Relaxed point defects in La5Y3O12 (P1)

Each is one defect in a periodic cell, named by the atoms that it adds and removes. Nearby atoms may have rearranged, and its site needn't be the most stable one. Unless it was free, the lattice is the bulk crystal's, which may come from another functional.

One O vacancy (La15O35Y9, charge +2), loosely relaxed in r2SCAN:
59
Lattice="-7.1872 -0.2186 7.0117 -7.1996 7.0122 0.0009 -6.4758 -6.7727 -6.9959" pbc="T T T"
O -10.341 -2.912 -6.1
O -13.928 -1.331 -5.187
La -9.379 -1.205 -4.754
O -9.179 -5.666 -4.345
O -6.139 -3.856 -3.652
La -11.482 -5.524 -3.414
La -11.732 1.438 -3.421
O -11.224 -0.974 -3.253
Y -13.362 -1.676 -3.015
Y -6.426 -1.727 -3.031
O -8.513 -2.462 -2.805
Y -8.033 -4.754 -2.635
Y -8.249 2.014 -2.59
O -13.799 0.481 -2.405
O -6.83 0.403 -2.347
O -10.332 2.622 -1.776
O -10.215 -4.624 -1.68
La -10.331 -2.155 -1.319
La -17.247 -2.118 -1.266
La -3.515 -2.058 -1.198
O -12.736 -1.955 -0.871
O -5.8 -1.962 -0.824
O -14.663 -4.764 -0.286
O -14.905 2.243 -0.265
O -7.94 2.192 -0.249
O -16.347 -0.391 0.05
O -2.442 -0.411 0.031
O -9.499 -0.326 0.04
La -20.836 0.024 0.027
La -13.9 -0.012 0.001
La -6.952 -0.01 0.074
Y -3.12 1.747 0.467
Y -17.028 1.753 0.489
Y -10.098 1.855 0.48
La -13.051 -3.506 0.907
O -10.541 -3.105 0.944
La -6.337 3.503 0.905
O -10.883 3.94 0.932
La -13.398 3.476 0.96
O -19.174 1.299 1.128
O -12.257 1.335 1.121
O -5.279 1.251 1.092
O -14.138 -1.552 1.847
O -7.383 -1.609 1.894
La -9.7 -1.28 2.138
La -9.814 5.624 2.28
O -9.698 1.171 2.621
O -16.591 1.068 2.676
O -6.633 2.927 3.337
O -13.85 2.967 3.445
La -11.983 1.228 3.602
O -11.724 5.81 3.732
O -11.429 -1.164 3.794
Y -13.718 5.172 3.968
O -9.003 4.335 4.207
Y -8.532 2.056 4.358
O -7.178 0.179 4.563
O -10.708 2.159 5.295
O -13.272 4.827 6.093

One O vacancy (La15O35Y9), relaxed in r2SCAN:
59
Lattice="-7.1872 -0.2186 7.0117 -7.1996 7.0122 0.0009 -6.4758 -6.7727 -6.9959" pbc="T T T"
O -10.328 -2.87 -6.071
La -9.402 -1.13 -4.744
O -9.194 -5.655 -4.329
O -6.149 -3.858 -3.685
La -11.512 -5.573 -3.372
La -11.749 1.431 -3.311
O -11.243 -0.953 -3.212
Y -13.391 -1.675 -3.03
Y -6.432 -1.691 -3.022
O -8.533 -2.44 -2.815
Y -8.047 -4.725 -2.652
Y -8.292 2.276 -2.629
O -13.832 0.478 -2.415
O -6.878 0.466 -2.409
O -10.175 -4.601 -1.696
O -10.441 2.407 -1.661
La -17.291 -2.076 -1.262
La -10.328 -2.13 -1.292
La -3.375 -2.119 -1.291
O -12.754 -1.954 -0.883
O -5.787 -1.954 -0.878
O -7.943 2.234 -0.26
O -14.879 2.262 -0.272
O -14.666 -4.769 -0.247
La -7.274 6.933 -0.059
O -16.278 -0.366 0.05
La -13.872 0.01 -0.003
La -6.948 -0.002 0.006
O -9.416 -0.394 0.058
O -2.506 -0.375 0.052
Y -16.964 1.775 0.467
Y -10.067 1.762 0.509
Y -3.143 1.772 0.492
La -13.091 -3.464 0.901
O -10.602 -3.165 0.939
La -13.274 3.507 0.919
La -6.336 3.493 0.917
O -10.807 3.891 0.932
O -12.22 1.289 1.112
O -5.292 1.282 1.112
O -14.165 -1.554 1.827
O -7.231 -1.578 1.812
O -7.507 5.415 1.797
La -9.63 -1.416 2.261
La -9.882 5.613 2.27
O -16.63 1.149 2.667
O -9.657 1.124 2.679
O -13.602 2.934 3.343
O -6.642 2.937 3.355
La -11.981 1.204 3.606
O -11.478 -1.197 3.75
O -11.74 5.813 3.752
Y -13.868 5.09 3.973
O -15.977 4.334 4.191
O -9.023 4.347 4.209
Y -8.542 2.062 4.387
O -7.146 0.228 4.591
O -10.708 2.183 5.327
O -13.257 4.821 6.122

One O vacancy (La15O35Y9, charge -2), loosely relaxed in r2SCAN:
59
Lattice="-7.1872 -0.2186 7.0117 -7.1996 7.0122 0.0009 -6.4758 -6.7727 -6.9959" pbc="T T T"
O -10.341 -2.856 -6.084
La -9.376 -1.118 -4.746
O -9.214 -5.645 -4.313
O -6.11 -3.844 -3.576
O -11.276 -1.031 -3.282
La -11.515 -5.554 -3.187
La -11.761 1.368 -3.226
Y -13.416 -1.716 -3.037
Y -6.403 -1.681 -3.033
O -8.501 -2.358 -2.817
Y -8.012 -4.71 -2.65
Y -8.293 2.288 -2.647
O -13.918 0.413 -2.462
O -6.856 0.486 -2.406
O -10.041 -4.472 -1.737
O -10.372 2.507 -1.678
La -10.342 -2.099 -1.301
La -3.351 -2.098 -1.292
La -17.317 -2.013 -1.251
O -12.747 -2.007 -0.912
O -5.767 -1.934 -0.876
O -14.839 2.232 -0.303
O -7.943 2.227 -0.264
O -14.702 -4.772 -0.21
La -13.836 -0.007 -0.02
La -6.939 0.004 0.005
O -16.229 -0.376 0.061
O -9.386 -0.379 0.075
O -2.515 -0.363 0.057
Y -17.058 1.738 0.411
Y -10.097 1.759 0.466
Y -3.16 1.773 0.514
La -13.044 -3.546 0.925
O -10.57 -3.148 0.929
La -13.296 3.501 0.9
La -6.338 3.472 0.927
O -10.819 3.895 0.924
O -5.307 1.278 1.097
O -12.237 1.298 1.161
O -14.114 -1.567 1.817
O -7.234 -1.592 1.792
O -7.529 5.366 1.786
La -9.621 -1.401 2.259
La -9.884 5.641 2.263
O -16.628 1.098 2.707
O -9.681 1.144 2.664
O -13.608 2.945 3.33
O -6.675 2.894 3.363
La -11.984 1.227 3.603
O -11.759 5.811 3.719
O -11.454 -1.168 3.757
Y -13.878 5.101 3.962
O -15.977 4.343 4.153
O -9.062 4.332 4.204
Y -8.574 2.043 4.408
O -7.27 0.176 4.552
O -10.726 2.177 5.337
O -13.29 4.779 6.108
La -14.368 6.756 6.97

One O vacancy (La15O35Y9, charge -1, atomic moments summing to 0.4 μB), loosely relaxed in r2SCAN:
59
Lattice="-7.1872 -0.2186 7.0117 -7.1996 7.0122 0.0009 -6.4758 -6.7727 -6.9959" pbc="T T T"
O -10.333 -2.87 -6.072
La -9.399 -1.122 -4.746
O -9.195 -5.655 -4.315
O -6.12 -3.833 -3.626
La -11.518 -5.571 -3.262
La -11.753 1.411 -3.305
O -11.252 -0.975 -3.22
Y -13.4 -1.688 -3.027
Y -6.417 -1.675 -3.028
O -8.511 -2.39 -2.816
Y -8.02 -4.707 -2.655
Y -8.299 2.276 -2.639
O -13.847 0.461 -2.426
O -6.863 0.484 -2.402
O -10.081 -4.514 -1.735
O -10.421 2.429 -1.659
La -17.316 -2.056 -1.257
La -10.324 -2.125 -1.294
La -3.361 -2.107 -1.291
O -12.743 -1.957 -0.888
O -5.776 -1.944 -0.876
O -14.869 2.242 -0.28
O -7.938 2.232 -0.255
O -14.688 -4.768 -0.236
O -16.256 -0.382 0.049
La -13.872 -0.001 -0.005
La -6.939 0.002 0.009
O -9.414 -0.38 0.06
O -2.502 -0.374 0.053
Y -17.028 1.737 0.417
Y -10.063 1.774 0.505
Y -3.151 1.763 0.507
La -13.078 -3.501 0.911
O -10.591 -3.175 0.931
La -13.288 3.499 0.905
La -6.332 3.486 0.932
O -10.811 3.896 0.929
O -12.217 1.29 1.105
O -5.301 1.275 1.119
O -14.146 -1.553 1.824
O -7.246 -1.596 1.792
O -7.513 5.387 1.798
La -9.633 -1.414 2.253
La -9.878 5.629 2.266
O -16.623 1.128 2.674
O -9.672 1.142 2.673
O -13.613 2.931 3.324
O -6.652 2.921 3.378
La -11.983 1.217 3.6
O -11.756 5.802 3.732
O -11.464 -1.177 3.752
Y -13.886 5.091 3.965
O -15.99 4.322 4.165
O -9.038 4.347 4.218
Y -8.56 2.052 4.402
O -7.232 0.191 4.548
O -10.726 2.176 5.333
O -13.279 4.787 6.11
La -14.386 6.75 6.972

One O vacancy (La15O35Y9, charge +1, atomic moments summing to 0.3 μB), relaxed in r2SCAN:
59
Lattice="-7.1872 -0.2186 7.0117 -7.1996 7.0122 0.0009 -6.4758 -6.7727 -6.9959" pbc="T T T"
O -10.333 -2.872 -6.074
O -13.94 -1.301 -5.186
La -9.392 -1.154 -4.735
O -9.189 -5.661 -4.34
O -6.15 -3.875 -3.719
La -11.735 1.444 -3.277
O -11.238 -0.947 -3.227
Y -13.384 -1.67 -3.023
Y -6.431 -1.699 -3.014
O -8.536 -2.467 -2.818
Y -8.055 -4.735 -2.666
Y -8.293 2.268 -2.628
O -6.901 0.448 -2.427
O -13.813 0.495 -2.387
O -10.202 -4.635 -1.68
O -10.466 2.39 -1.649
La -17.292 -2.092 -1.278
La -10.33 -2.131 -1.294
La -3.377 -2.123 -1.292
O -5.789 -1.96 -0.88
O -12.75 -1.932 -0.87
O -7.949 2.236 -0.274
O -14.886 2.277 -0.254
O -14.642 -4.771 -0.235
La -0.1 -0.055 -0.066
O -2.454 -0.382 0.032
La -13.875 0.02 0.007
La -6.957 -0.005 0.001
O -16.344 -0.352 0.067
O -9.424 -0.407 0.058
Y -16.901 1.804 0.458
Y -10.067 1.754 0.521
Y -3.144 1.776 0.485
La -13.094 -3.428 0.907
O -10.627 -3.191 0.941
La -13.254 3.519 0.936
La -6.343 3.501 0.91
O -10.795 3.891 0.934
O -12.226 1.289 1.114
O -5.288 1.283 1.092
O -14.171 -1.565 1.815
O -7.232 -1.575 1.818
La -9.632 -1.42 2.265
La -9.87 5.608 2.272
O -9.656 1.113 2.682
O -16.687 1.152 2.66
O -6.642 2.945 3.343
O -13.606 2.927 3.354
La -11.982 1.194 3.611
La -5.041 1.192 3.587
O -11.485 -1.209 3.747
O -11.736 5.806 3.742
Y -13.868 5.087 3.978
O -15.976 4.33 4.207
O -9.014 4.352 4.205
Y -8.538 2.062 4.374
O -7.134 0.235 4.6
O -10.693 2.183 5.325
O -13.25 4.853 6.136
